Relaxed crystal structures

K4RhO4 (I4/m), relaxed in r2SCAN:
{"group": "I4/m", "cell": {"a": 7.824, "c": 5.343}, "sites": [["Rh", "2a", 0, 0, 0], ["K", "8h", 0.2047, 0.408, 0], ["O", "8h", 0.2331, 0.0748, 0]]}

Rb4RhO4 (I4/m), relaxed in r2SCAN:
{"group": "I4/m", "cell": {"a": 8.192, "c": 5.602}, "sites": [["Rh", "2a", 0, 0, 0], ["Rb", "8h", 0.2061, 0.4043, 0], ["O", "8h", 0.2232, 0.0706, 0]]}

Cs4RhO4 (I4/m), relaxed in r2SCAN:
{"group": "I4/m", "cell": {"a": 8.708, "c": 5.863}, "sites": [["Rh", "2a", 0, 0, 0], ["Cs", "8h", 0.204, 0.3926, 0], ["O", "8h", 0.2104, 0.0656, 0]]}

Cs2K2RhO4 (C2/m), relaxed in r2SCAN:
{"group": "C2/m", "cell": {"a": 10.259, "b": 6.532, "c": 6.182, "beta": 110.32}, "sites": [["Rh", "2a", 0, 0, 0], ["Cs", "4i", 0.3863, 0, 0.1749], ["K", "4i", 0.2002, 0, 0.5839], ["O", "8j", 0.1128, 0.2064, 0.1975]]}
